Relaxed surfaces of SnHgIn2As4 (I-42m)

Miller indices refer to the conventional cell with roughly a = 6.1 Å, c = 12.1 Å. A slab's termination, or an adsorbate's site, needn't be the most stable one. Unless it was free, the lattice is the bulk crystal's, which may come from another functional.

A (110) slab (12 As, 3 Hg, 6 In and 3 Sn atoms), relaxed in r2SCAN+rVV10 with the first 8 atoms held:
24
Lattice="7.4183 0 0 -2.3932 7.0217 0 0 0 25.1506" pbc="T T F"
In 3.709 0 11.505
As 3.734 2.637 11.487
In -1.197 3.511 11.505
As -1.172 6.148 11.522
Sn 0 0 13.663
As 0.025 2.615 13.663
Hg 2.513 3.511 13.663
As 2.558 6.154 13.663
As -1.278 6.224 6.727
As 3.587 2.742 7.084
In 3.332 0.159 7.668
In 5.95 3.817 7.668
Hg -2.171 6.863 9.137
Sn 2.488 3.528 9.332
As 0.052 2.548 9.374
As 2.63 6.151 9.374
As 3.807 2.584 15.814
As -1.182 6.155 15.803
In -1.132 3.518 15.88
In 1.329 6.958 15.88
Hg 6.985 0.31 17.525
Sn 2.207 3.73 17.459
As -0.065 2.804 18.208
As 2.35 6.178 18.208

A (103) slab (32 As, 8 Hg, 16 In and 8 Sn atoms), relaxed in r2SCAN+rVV10:
64
Lattice="6.1055 0 0 0 21.9333 0 0 0 27.7743" pbc="T T F"
As 4.546 1.956 7.399
Sn 5.385 21.409 7.81
As 2.261 12.418 7.904
As 4.304 6.188 8.197
As 1.376 17.035 8.198
In 5.718 3.957 8.546
In 2.784 14.858 8.693
As 4.081 10.934 8.783
As 1.581 21.386 9.12
Hg 2.793 18.938 9.183
Hg 6.047 7.534 9.385
In 3.028 1.619 9.542
In 0.09 12.421 9.55
As 1.58 3.729 10.235
As 4.876 14.667 10.21
Sn 3.086 5.86 10.523
Sn 0.129 16.846 10.505
As 4.712 18.944 10.953
As 1.734 8.074 11.061
In 3.253 10.385 11.202
In 0.134 21.083 11.334
As 4.567 1.185 11.691
As 1.467 12.192 11.837
Hg 3.129 14.229 12.17
Hg 6.091 3.215 12.352
As 4.63 5.428 12.6
As 1.651 16.402 12.602
In 0.053 7.543 13.079
In 3.175 18.498 13.078
As 4.63 9.682 13.375
As 1.595 20.603 13.46
Sn 3.113 0.767 13.82
Sn 0.06 11.737 13.954
As 4.647 13.835 14.314
As 1.577 2.823 14.4
In 3.105 4.962 14.696
In 0.123 15.94 14.696
As 1.577 7.077 15.175
As 4.703 18.036 15.173
Hg 3.038 9.29 15.422
Hg 0.077 20.209 15.605
As 4.52 0.313 15.937
As 1.515 11.32 16.084
In 3.187 13.355 16.44
In 0.2 2.119 16.572
As 4.787 4.431 16.713
As 1.659 15.494 16.822
Sn 0.033 6.644 17.251
Sn 3.182 17.591 17.269
As 4.633 8.776 17.539
As 1.823 19.771 17.565
In 3.142 0.084 18.225
In 6.081 10.885 18.232
Hg 2.995 4.97 18.39
Hg 5.846 15.499 18.591
As 4.634 13.052 18.654
As 1.028 1.571 18.991
In 5.837 19.58 19.081
In 2.665 8.548 19.229
As 1.251 6.316 19.577
As 4.428 17.403 19.576
As 5.314 0.087 19.871
Sn 2.332 13.029 19.965
As 1.494 10.549 20.375

A (102) slab (20 As, 5 Hg, 10 In and 5 Sn atoms), relaxed in r2SCAN+rVV10:
40
Lattice="6.1055 0 0 0 17.1662 0 0 0 22.9487" pbc="T T F"
As 1.374 4.411 6.818
As 1.543 8.652 6.848
As 1.373 17.038 6.957
As 1.497 12.786 7.086
Hg 2.522 2.179 7.453
In 2.733 6.445 7.644
Sn 2.781 10.663 7.8
In 2.768 14.997 7.77
As 4.674 2.143 9.105
Sn 0.104 0.028 9.228
In 0.162 4.27 9.151
Hg 0.319 8.526 9.244
As 4.742 6.452 9.325
In 0.084 12.816 9.363
As 4.745 15.015 9.425
As 4.724 10.622 9.484
In 3.2 2.169 11.276
As 1.596 0.046 11.408
As 1.644 4.306 11.395
Sn 3.23 6.412 11.474
As 1.596 12.777 11.541
Hg 3.036 14.995 11.474
As 1.644 8.517 11.554
In 3.2 10.654 11.672
As 4.724 2.201 13.465
As 4.745 14.974 13.524
In 0.084 0.007 13.586
As 4.742 6.371 13.624
Hg 0.319 4.297 13.705
Sn 0.104 12.795 13.721
In 0.162 8.553 13.798
As 4.674 10.681 13.844
Sn 2.781 2.16 15.149
In 2.768 14.992 15.179
In 2.733 6.378 15.305
Hg 2.522 10.644 15.496
As 1.497 0.037 15.862
As 1.373 12.952 15.992
As 1.543 4.171 16.1
As 1.374 8.412 16.13

A (101) slab (24 As, 6 Hg, 12 In and 6 Sn atoms), relaxed in r2SCAN+rVV10:
48
Lattice="6.1055 0 0 0 13.522 0 0 0 30.6832" pbc="T T F"
As 1.408 10.345 7.624
As 4.311 3.204 7.711
Hg 6.088 4.894 8.159
In 2.83 8.729 8.892
As 4.395 12.644 8.936
In 5.711 1.359 9.028
As 1.783 6.205 9.305
Sn 0.085 10.887 9.747
Sn 3.119 4.004 9.937
As 1.611 1.95 10.591
As 4.765 8.792 10.587
In 3.119 13.332 11.151
In 0.06 6.664 11.32
As 1.476 11.438 11.916
As 4.641 4.615 11.974
Hg 3.101 9.455 12.531
Hg 0.062 2.536 12.671
As 4.556 0.548 13.266
As 1.574 7.409 13.343
In 3.083 5.345 13.98
In 0.013 12.078 14.001
As 1.59 3.28 14.674
As 4.596 10.024 14.653
Sn 3.078 1.227 15.318
Sn 0.026 8.029 15.365
As 4.643 5.976 16.01
As 1.544 12.754 16.031
In 0.03 3.911 16.703
In 3.065 10.7 16.682
As 4.627 1.847 17.341
As 1.503 8.708 17.417
Hg 3.115 6.719 18.012
Hg 0.048 13.323 18.152
As 1.588 4.641 18.709
As 4.529 11.34 18.768
In 3.113 2.592 19.363
In 0.066 9.446 19.532
As 1.713 0.464 20.097
As 4.664 7.306 20.093
Sn 0.066 5.252 20.746
Sn 3.138 11.891 20.937
As 4.836 3.051 21.378
In 2.659 7.896 21.655
As 1.342 10.134 21.747
In 5.883 0.527 21.791
Hg 3.036 4.362 22.524
As 1.258 6.052 22.972
As 4.46 12.433 23.059

A (100) slab (16 As, 4 Hg, 8 In and 4 Sn atoms), relaxed in r2SCAN+rVV10 with the first 16 atoms held:
32
Lattice="6.1055 0 0 0 12.0652 0 0 0 28.0652" pbc="T T F"
As 1.539 4.531 11.737
As 4.567 7.534 11.737
As 4.591 1.502 11.761
As 1.514 10.563 11.761
Sn 0 0 13.276
In 3.053 3.016 13.276
Hg 0 6.033 13.276
In 3.053 9.049 13.276
As 1.514 1.502 14.79
As 4.567 4.531 14.814
As 1.539 7.534 14.814
As 4.591 10.563 14.79
Hg 3.053 0 16.328
In 0 3.016 16.328
Sn 3.053 6.033 16.328
In 0 9.049 16.328
Hg 0 6.033 8.266
As 4.277 4.334 8.544
As 1.829 7.731 8.544
Hg 3.053 0 9.042
Sn 3.053 6.033 10.189
In 5.726 3.379 10.502
In 0.38 8.686 10.502
As 4.753 1.449 17.819
As 1.353 10.616 17.819
As 1.408 4.64 17.946
As 4.697 7.425 17.946
In 2.716 2.591 18.901
In 3.39 9.474 18.901
Sn 0 0 19.526
As 2.179 0.892 20.894
As 3.926 11.173 20.894

A (211) slab (16 As, 4 Hg, 8 In and 4 Sn atoms), relaxed in r2SCAN+rVV10 with the first 12 atoms held:
32
Lattice="7.4183 0 0 -0.1194 11.383 0 0 0 24.6557" pbc="T T F"
Hg 7.299 9.746 10.499
As 4.811 10.574 10.839
In 6.102 5.678 11.165
As 3.615 6.494 11.48
Sn 4.906 1.611 11.83
As 2.438 2.413 12.159
In 3.59 8.927 12.496
As 1.102 9.729 12.844
Hg 2.393 4.86 13.162
As 7.324 5.688 13.502
In 1.197 0.792 13.828
As 6.127 1.608 14.143
In 6.396 8.573 7.11
As 3.581 8.084 7.487
As 2.118 4.185 7.896
As 0.894 0.001 8.581
Hg 4.385 3.603 8.706
In 3 10.169 8.862
Sn 2.316 6.535 9.145
As 7.251 7.279 9.468
In 1.361 2.316 9.673
As 6.291 3.191 10.286
Sn 7.294 8.052 14.561
As 4.799 9.055 14.922
In 6.386 4.024 15.21
As 3.886 4.793 15.439
Hg 4.307 0.31 15.474
In 3.24 7.234 15.952
As 1.987 0.816 16.438
Sn 2.142 3.393 16.607
As 0.842 7.311 17.014
As 0.217 4.953 17.433

A (312) slab (24 As, 6 Hg, 12 In and 6 Sn atoms), relaxed in r2SCAN+rVV10 with the first 24 atoms held:
48
Lattice="7.4183 0 0 -2.632 16.4854 0 0 0 25.8274" pbc="T T F"
Sn 4.906 0.729 10.848
In 6.102 4.851 10.848
Hg -0.119 8.972 10.848
In 1.077 13.094 10.848
As 2.438 1.468 11.302
As 3.615 5.605 11.291
As 4.811 9.735 11.317
As -1.411 13.829 11.32
Hg 2.393 3.72 12.687
In 3.59 7.842 12.687
Sn 4.786 11.963 12.687
In -1.435 16.084 12.687
As 6.127 0.353 13.13
As 2.319 12.702 13.141
As -0.095 4.483 13.156
As 1.102 8.577 13.159
In 6.102 2.59 14.525
Sn -0.119 6.711 14.525
In 1.077 10.832 14.525
Hg 2.274 14.954 14.525
As 3.615 3.325 14.998
As 4.831 7.45 14.98
As -1.411 11.586 14.968
As -0.214 15.717 14.994
As 2.077 3.925 7.299
Hg 4.672 3.831 7.536
In 5.561 6.429 7.532
As 3.36 7.936 7.552
Sn 2.312 5.994 8.967
In 1.281 2.431 9.213
As 0.759 11.024 9.245
As 1.826 15.162 9.242
As 6.092 2.573 9.422
In 2.977 9.789 9.411
As -0.118 6.767 9.488
Hg 4.1 14.379 9.807
In 3.14 5.728 15.893
Hg 4.164 9.954 15.931
Sn 2.232 1.434 16.36
In -1.333 13.864 16.434
As -0.133 2.482 16.915
As 1.153 7.107 16.86
As 1.808 9.619 16.902
As 3.581 14.464 16.852
In 5.756 0.436 17.489
Sn 1.791 12.814 17.766
As 3.358 0.452 18.585
As 0.036 14.568 18.676

A (114) slab (20 As, 5 Hg, 10 In and 5 Sn atoms), relaxed in r2SCAN+rVV10 with the first 16 atoms held:
40
Lattice="8.6345 0 0 4.3173 10.5332 0 0 0 25.4869" pbc="T T F"
In 2.159 3.497 10.894
In 6.476 3.497 10.894
As 6.493 6.134 10.899
As 10.776 6.134 10.899
Hg 4.317 6.994 12.13
Sn 8.635 6.994 12.13
As 4.317 9.638 12.115
As 8.635 9.61 12.135
As 2.176 2.595 13.372
As 6.459 2.595 13.372
In 6.476 10.491 13.367
In 10.793 10.491 13.367
Sn 4.317 3.455 14.603
Hg 8.635 3.455 14.603
As 4.317 6.07 14.608
As 8.635 6.099 14.588
Sn 4.317 3.168 6.67
As 8.635 6.222 6.766
As 4.317 5.463 7.931
Hg 8.635 4.056 7.976
As 6.389 9.623 8.072
As 10.88 9.623 8.072
In 6.662 7.007 8.389
In 10.607 7.007 8.389
As 4.317 3.368 9.31
Hg 8.635 9.833 9.423
Sn 4.317 10.175 9.55
As 8.635 2.336 9.815
In 6.526 6.926 15.905
In 10.743 6.926 15.905
As 6.249 9.576 15.861
As 11.02 9.576 15.861
Hg 8.635 10.237 16.448
As 8.635 2.253 16.998
As 4.317 2.563 17.109
In 1.995 3.791 17.654
In 6.64 3.791 17.654
Sn 4.317 10.179 17.664
As 7.389 6.177 18.361
As 9.88 6.177 18.361
